Relaxed surfaces of Ge5Ni13Cu2 (P4/m)

Miller indices refer to the conventional cell with roughly a = 7.9 Å, c = 3.5 Å. A slab's termination, or an adsorbate's site, needn't be the most stable one. Unless it was free, the lattice is the bulk crystal's, which may come from another functional.

A (001) slab (6 Cu, 15 Ge and 39 Ni atoms), relaxed in RPBE with the first 30 atoms held:
60
Lattice="8.0781 0 0 0 8.0781 0 0 0 23.264" pbc="T T F"
Ge 0 0 5.845
Ge 4.9 1.677 5.781
Ge 1.677 3.178 5.781
Ni 4.039 4.039 5.841
Ge 6.401 4.9 5.781
Ge 3.178 6.401 5.781
Ni 2.477 0.766 5.85
Ni 7.312 2.477 5.85
Ni 0.766 5.601 5.85
Ni 5.601 7.312 5.85
Ni 6.474 0.849 7.621
Ni 0.849 1.604 7.621
Ni 3.269 2.411 7.629
Ni 5.667 3.269 7.629
Ni 2.411 4.809 7.629
Ni 4.809 5.667 7.629
Ni 7.229 6.474 7.621
Ni 1.604 7.229 7.621
Cu 4.039 0 7.657
Cu 0 4.039 7.657
Ge 0 0 9.47
Ni 2.447 0.776 9.47
Ge 4.908 1.684 9.47
Ni 7.302 2.447 9.47
Ge 1.684 3.17 9.47
Ni 4.039 4.039 9.47
Ge 6.394 4.908 9.47
Ni 0.776 5.631 9.47
Ge 3.17 6.394 9.47
Ni 5.631 7.302 9.47
Cu 4.039 0 11.271
Ni 6.479 0.841 11.302
Ni 0.841 1.599 11.302
Ni 3.262 2.406 11.285
Ni 5.672 3.262 11.285
Cu 0 4.039 11.271
Ni 2.406 4.816 11.285
Ni 4.816 5.672 11.285
Ni 7.237 6.479 11.302
Ni 1.599 7.237 11.302
Ge 0 0 13.121
Ni 2.504 0.752 13.111
Ge 4.899 1.679 13.144
Ni 7.326 2.504 13.111
Ge 1.679 3.179 13.144
Ni 4.039 4.039 13.072
Ge 6.399 4.899 13.144
Ni 0.752 5.574 13.111
Ge 3.179 6.399 13.144
Ni 5.574 7.326 13.111
Ni 6.489 0.86 14.797
Ni 0.86 1.589 14.797
Ni 3.277 2.414 14.824
Ni 5.664 3.277 14.824
Ni 2.414 4.801 14.824
Ni 4.801 5.664 14.824
Ni 7.218 6.489 14.797
Ni 1.589 7.218 14.797
Cu 4.039 0 15.031
Cu 0 4.039 15.031

A (001) slab (6 Cu, 15 Ge and 39 Ni atoms), relaxed in RPBE with the first 30 atoms held:
60
Lattice="8.0781 0 0 0 8.0781 0 0 0 23.264" pbc="T T F"
Cu 4.039 0 5.737
Cu 0 4.039 5.737
Ni 3.276 2.413 5.935
Ni 5.665 3.276 5.935
Ni 2.413 4.802 5.935
Ni 4.802 5.665 5.935
Ni 6.488 0.856 5.959
Ni 0.856 1.59 5.959
Ni 7.222 6.488 5.959
Ni 1.59 7.222 5.959
Ge 0 0 7.644
Ni 2.491 0.757 7.65
Ge 4.899 1.677 7.614
Ni 7.321 2.491 7.65
Ge 1.677 3.179 7.614
Ge 6.401 4.899 7.614
Ni 0.757 5.587 7.65
Ge 3.179 6.401 7.614
Ni 5.587 7.321 7.65
Ni 4.039 4.039 7.682
Cu 4.039 0 9.47
Ni 6.472 0.835 9.47
Ni 0.835 1.607 9.47
Ni 3.269 2.408 9.47
Ni 5.67 3.269 9.47
Cu 0 4.039 9.47
Ni 2.408 4.809 9.47
Ni 4.809 5.67 9.47
Ni 7.243 6.472 9.47
Ni 1.607 7.243 9.47
Ge 0 0 11.278
Ni 2.428 0.773 11.3
Ge 4.902 1.686 11.276
Ni 7.305 2.428 11.3
Ge 1.686 3.176 11.276
Ni 4.039 4.039 11.3
Ge 6.392 4.902 11.276
Ni 0.773 5.65 11.3
Ge 3.176 6.392 11.276
Ni 5.65 7.305 11.3
Cu 4.039 0 13.093
Ni 6.474 0.849 13.145
Ni 0.849 1.604 13.145
Ni 3.268 2.411 13.127
Ni 5.668 3.268 13.127
Cu 0 4.039 13.093
Ni 2.411 4.81 13.127
Ni 4.81 5.668 13.127
Ni 7.229 6.474 13.145
Ni 1.604 7.229 13.145
Ge 0 0 14.916
Ni 2.488 0.767 14.909
Ni 7.312 2.488 14.909
Ni 4.039 4.039 14.914
Ni 0.767 5.59 14.909
Ni 5.59 7.312 14.909
Ge 4.899 1.677 14.974
Ge 1.677 3.179 14.974
Ge 6.401 4.899 14.974
Ge 3.179 6.401 14.974

A (001) slab with H added as an adsorbate (6 Cu, 15 Ge, 1 H and 39 Ni atoms), relaxed in RPBE with the first 30 atoms held:
61
Lattice="8.0781 0 0 0 8.0781 0 0 0 23.264" pbc="T T F"
Ge 0 0 5.845
Ge 4.9 1.677 5.781
Ge 1.677 3.178 5.781
Ni 4.039 4.039 5.841
Ge 6.401 4.9 5.781
Ge 3.178 6.401 5.781
Ni 2.477 0.766 5.85
Ni 7.312 2.477 5.85
Ni 0.766 5.601 5.85
Ni 5.601 7.312 5.85
Ni 6.474 0.849 7.621
Ni 0.849 1.604 7.621
Ni 3.269 2.411 7.629
Ni 5.667 3.269 7.629
Ni 2.411 4.809 7.629
Ni 4.809 5.667 7.629
Ni 7.229 6.474 7.621
Ni 1.604 7.229 7.621
Cu 4.039 0 7.657
Cu 0 4.039 7.657
Ge 0 0 9.47
Ni 2.447 0.776 9.47
Ge 4.908 1.684 9.47
Ni 7.302 2.447 9.47
Ge 1.684 3.17 9.47
Ni 4.039 4.039 9.47
Ge 6.394 4.908 9.47
Ni 0.776 5.631 9.47
Ge 3.17 6.394 9.47
Ni 5.631 7.302 9.47
Cu 4.039 0 11.275
Ni 6.476 0.834 11.309
Ni 0.834 1.603 11.309
Ni 3.256 2.406 11.281
Ni 5.672 3.256 11.281
Cu 0 4.039 11.275
Ni 2.406 4.822 11.281
Ni 4.822 5.672 11.281
Ni 7.244 6.476 11.309
Ni 1.603 7.244 11.309
Ni 4.039 4.039 13.032
Ge 0 0 13.118
Ni 2.512 0.777 13.121
Ge 4.897 1.668 13.145
Ni 7.302 2.512 13.121
Ge 1.668 3.181 13.145
Ge 6.41 4.897 13.145
Ni 0.777 5.566 13.121
Ge 3.181 6.41 13.145
Ni 5.566 7.302 13.121
Ni 6.487 0.851 14.79
Ni 0.851 1.591 14.79
Ni 3.271 2.427 14.845
Ni 5.651 3.271 14.845
Ni 2.427 4.807 14.845
Ni 4.807 5.651 14.845
Ni 7.227 6.487 14.79
Ni 1.591 7.227 14.79
Cu 4.039 0 15.021
Cu 0 4.039 15.021
H 4.039 4.039 15.353

A (001) slab with H added as an adsorbate (6 Cu, 15 Ge, 1 H and 39 Ni atoms), relaxed in RPBE with the first 30 atoms held:
61
Lattice="8.0781 0 0 0 8.0781 0 0 0 23.264" pbc="T T F"
Ge 0 0 5.845
Ge 4.9 1.677 5.781
Ge 1.677 3.178 5.781
Ni 4.039 4.039 5.841
Ge 6.401 4.9 5.781
Ge 3.178 6.401 5.781
Ni 2.477 0.766 5.85
Ni 7.312 2.477 5.85
Ni 0.766 5.601 5.85
Ni 5.601 7.312 5.85
Ni 6.474 0.849 7.621
Ni 0.849 1.604 7.621
Ni 3.269 2.411 7.629
Ni 5.667 3.269 7.629
Ni 2.411 4.809 7.629
Ni 4.809 5.667 7.629
Ni 7.229 6.474 7.621
Ni 1.604 7.229 7.621
Cu 4.039 0 7.657
Cu 0 4.039 7.657
Ge 0 0 9.47
Ni 2.447 0.776 9.47
Ge 4.908 1.684 9.47
Ni 7.302 2.447 9.47
Ge 1.684 3.17 9.47
Ni 4.039 4.039 9.47
Ge 6.394 4.908 9.47
Ni 0.776 5.631 9.47
Ge 3.17 6.394 9.47
Ni 5.631 7.302 9.47
Ni 6.479 0.847 11.306
Ni 0.841 1.599 11.3
Ni 3.263 2.402 11.287
Ni 5.662 3.264 11.296
Cu 8.071 4.035 11.267
Ni 2.406 4.813 11.279
Ni 4.817 5.672 11.29
Ni 7.24 6.481 11.292
Ni 1.608 7.238 11.297
Cu 4.052 8.075 11.285
Ge 0.002 0.002 13.116
Ni 2.498 0.744 13.11
Ge 4.897 1.673 13.148
Ni 7.323 2.512 13.115
Ge 1.674 3.17 13.133
Ni 4.009 4.049 13.087
Ge 6.387 4.893 13.147
Ni 0.754 5.578 13.069
Ge 3.194 6.404 13.145
Ni 5.623 7.308 13.126
Ni 6.502 0.855 14.799
Ni 0.861 1.582 14.792
Ni 3.257 2.421 14.818
Ni 5.639 3.266 14.82
Ni 2.369 4.816 14.847
Ni 4.802 5.661 14.827
Ni 7.261 6.451 14.832
Ni 1.6 7.235 14.809
Cu 4.052 0.007 15.008
Cu 8.046 3.969 15.051
H 0.866 5.741 15.342

A (001) slab with H added as an adsorbate (6 Cu, 15 Ge, 1 H and 39 Ni atoms), relaxed in RPBE with the first 30 atoms held:
61
Lattice="8.0781 0 0 0 8.0781 0 0 0 23.264" pbc="T T F"
Cu 4.039 0 5.737
Cu 0 4.039 5.737
Ni 3.276 2.413 5.935
Ni 5.665 3.276 5.935
Ni 2.413 4.802 5.935
Ni 4.802 5.665 5.935
Ni 6.488 0.856 5.959
Ni 0.856 1.59 5.959
Ni 7.222 6.488 5.959
Ni 1.59 7.222 5.959
Ge 0 0 7.644
Ni 2.491 0.757 7.65
Ge 4.899 1.677 7.614
Ni 7.321 2.491 7.65
Ge 1.677 3.179 7.614
Ge 6.401 4.899 7.614
Ni 0.757 5.587 7.65
Ge 3.179 6.401 7.614
Ni 5.587 7.321 7.65
Ni 4.039 4.039 7.682
Cu 4.039 0 9.47
Ni 6.472 0.835 9.47
Ni 0.835 1.607 9.47
Ni 3.269 2.408 9.47
Ni 5.67 3.269 9.47
Cu 0 4.039 9.47
Ni 2.408 4.809 9.47
Ni 4.809 5.67 9.47
Ni 7.243 6.472 9.47
Ni 1.607 7.243 9.47
Ge 0 0 11.268
Ni 2.435 0.772 11.297
Ge 4.901 1.691 11.276
Ni 7.306 2.435 11.297
Ge 1.691 3.177 11.276
Ni 4.039 4.039 11.308
Ge 6.387 4.902 11.275
Ni 0.771 5.643 11.298
Ge 3.177 6.387 11.276
Ni 5.642 7.306 11.298
Cu 4.038 -0.001 13.091
Ni 6.477 0.857 13.122
Ni 0.856 1.6 13.121
Ni 3.273 2.412 13.14
Ni 5.665 3.274 13.141
Cu 8.077 4.039 13.09
Ni 2.412 4.804 13.14
Ni 4.803 5.665 13.141
Ni 7.22 6.477 13.122
Ni 1.6 7.221 13.122
Ge -0.001 0 14.888
Ni 2.468 0.744 14.891
Ni 7.334 2.468 14.893
Ni 0.743 5.609 14.891
Ni 5.609 7.334 14.893
Ge 4.892 1.69 14.977
Ge 1.69 3.183 14.977
Ni 4.036 4.037 15.016
Ge 6.386 4.894 14.978
Ge 3.182 6.385 14.978
H 4.036 4.039 16.519

A (001) slab with Cl added as an adsorbate (1 Cl, 6 Cu, 15 Ge and 39 Ni atoms), relaxed in RPBE with the first 30 atoms held:
61
Lattice="8.0781 0 0 0 8.0781 0 0 0 23.264" pbc="T T F"
Ge 0 0 5.845
Ge 4.9 1.677 5.781
Ge 1.677 3.178 5.781
Ni 4.039 4.039 5.841
Ge 6.401 4.9 5.781
Ge 3.178 6.401 5.781
Ni 2.477 0.766 5.85
Ni 7.312 2.477 5.85
Ni 0.766 5.601 5.85
Ni 5.601 7.312 5.85
Ni 6.474 0.849 7.621
Ni 0.849 1.604 7.621
Ni 3.269 2.411 7.629
Ni 5.667 3.269 7.629
Ni 2.411 4.809 7.629
Ni 4.809 5.667 7.629
Ni 7.229 6.474 7.621
Ni 1.604 7.229 7.621
Cu 4.039 0 7.657
Cu 0 4.039 7.657
Ge 0 0 9.47
Ni 2.447 0.776 9.47
Ge 4.908 1.684 9.47
Ni 7.302 2.447 9.47
Ge 1.684 3.17 9.47
Ni 4.039 4.039 9.47
Ge 6.394 4.908 9.47
Ni 0.776 5.631 9.47
Ge 3.17 6.394 9.47
Ni 5.631 7.302 9.47
Cu 4.039 0 11.277
Ni 6.47 0.831 11.31
Ni 0.831 1.608 11.31
Ni 3.257 2.41 11.275
Ni 5.668 3.257 11.275
Cu 0 4.039 11.277
Ni 2.41 4.821 11.275
Ni 4.821 5.668 11.275
Ni 7.247 6.47 11.31
Ni 1.608 7.247 11.31
Ni 4.039 4.039 13.036
Ge 0 0 13.104
Ni 2.52 0.805 13.114
Ni 7.273 2.52 13.114
Ni 0.805 5.558 13.114
Ni 5.558 7.273 13.114
Ge 4.885 1.673 13.164
Ge 1.673 3.194 13.164
Ge 6.405 4.885 13.164
Ge 3.194 6.405 13.164
Ni 6.485 0.824 14.774
Ni 0.824 1.593 14.774
Ni 7.254 6.485 14.774
Ni 1.593 7.254 14.774
Ni 3.235 2.387 14.891
Ni 5.692 3.235 14.891
Ni 2.387 4.843 14.891
Ni 4.843 5.692 14.891
Cu 4.039 0 15.019
Cu 0 4.039 15.019
Cl 4.039 4.039 16.349

A (001) slab with Cl added as an adsorbate (1 Cl, 6 Cu, 15 Ge and 39 Ni atoms), relaxed in RPBE with the first 30 atoms held:
61
Lattice="8.0781 0 0 0 8.0781 0 0 0 23.264" pbc="T T F"
Ge 0 0 5.845
Ge 4.9 1.677 5.781
Ge 1.677 3.178 5.781
Ni 4.039 4.039 5.841
Ge 6.401 4.9 5.781
Ge 3.178 6.401 5.781
Ni 2.477 0.766 5.85
Ni 7.312 2.477 5.85
Ni 0.766 5.601 5.85
Ni 5.601 7.312 5.85
Ni 6.474 0.849 7.621
Ni 0.849 1.604 7.621
Ni 3.269 2.411 7.629
Ni 5.667 3.269 7.629
Ni 2.411 4.809 7.629
Ni 4.809 5.667 7.629
Ni 7.229 6.474 7.621
Ni 1.604 7.229 7.621
Cu 4.039 0 7.657
Cu 0 4.039 7.657
Ge 0 0 9.47
Ni 2.447 0.776 9.47
Ge 4.908 1.684 9.47
Ni 7.302 2.447 9.47
Ge 1.684 3.17 9.47
Ni 4.039 4.039 9.47
Ge 6.394 4.908 9.47
Ni 0.776 5.631 9.47
Ge 3.17 6.394 9.47
Ni 5.631 7.302 9.47
Cu 4.02 0.009 11.291
Ni 6.472 0.842 11.282
Ni 0.836 1.6 11.282
Ni 3.262 2.406 11.296
Ni 5.676 3.265 11.271
Cu 0.007 4.037 11.263
Ni 2.423 4.808 11.299
Ni 4.821 5.683 11.293
Ni 7.24 6.476 11.303
Ni 1.592 7.226 11.31
Ge 8.065 0.018 13.133
Ni 2.416 0.776 13.121
Ni 7.32 2.494 13.07
Ni 4.099 4.024 13.085
Ge 6.414 4.903 13.143
Ni 0.758 5.534 13.11
Ge 3.184 6.406 13.131
Ni 5.598 7.372 13.099
Ge 4.896 1.685 13.162
Ge 1.683 3.174 13.165
Ni 3.274 2.414 14.815
Ni 2.477 4.813 14.809
Ni 4.829 5.699 14.797
Ni 7.226 6.502 14.773
Ni 1.577 7.189 14.785
Ni 6.425 0.807 14.866
Ni 0.859 1.586 14.898
Ni 5.66 3.309 14.907
Cu 3.982 8.074 14.996
Cu 0.074 4.172 15.085
Cl 7.207 2.322 16.406
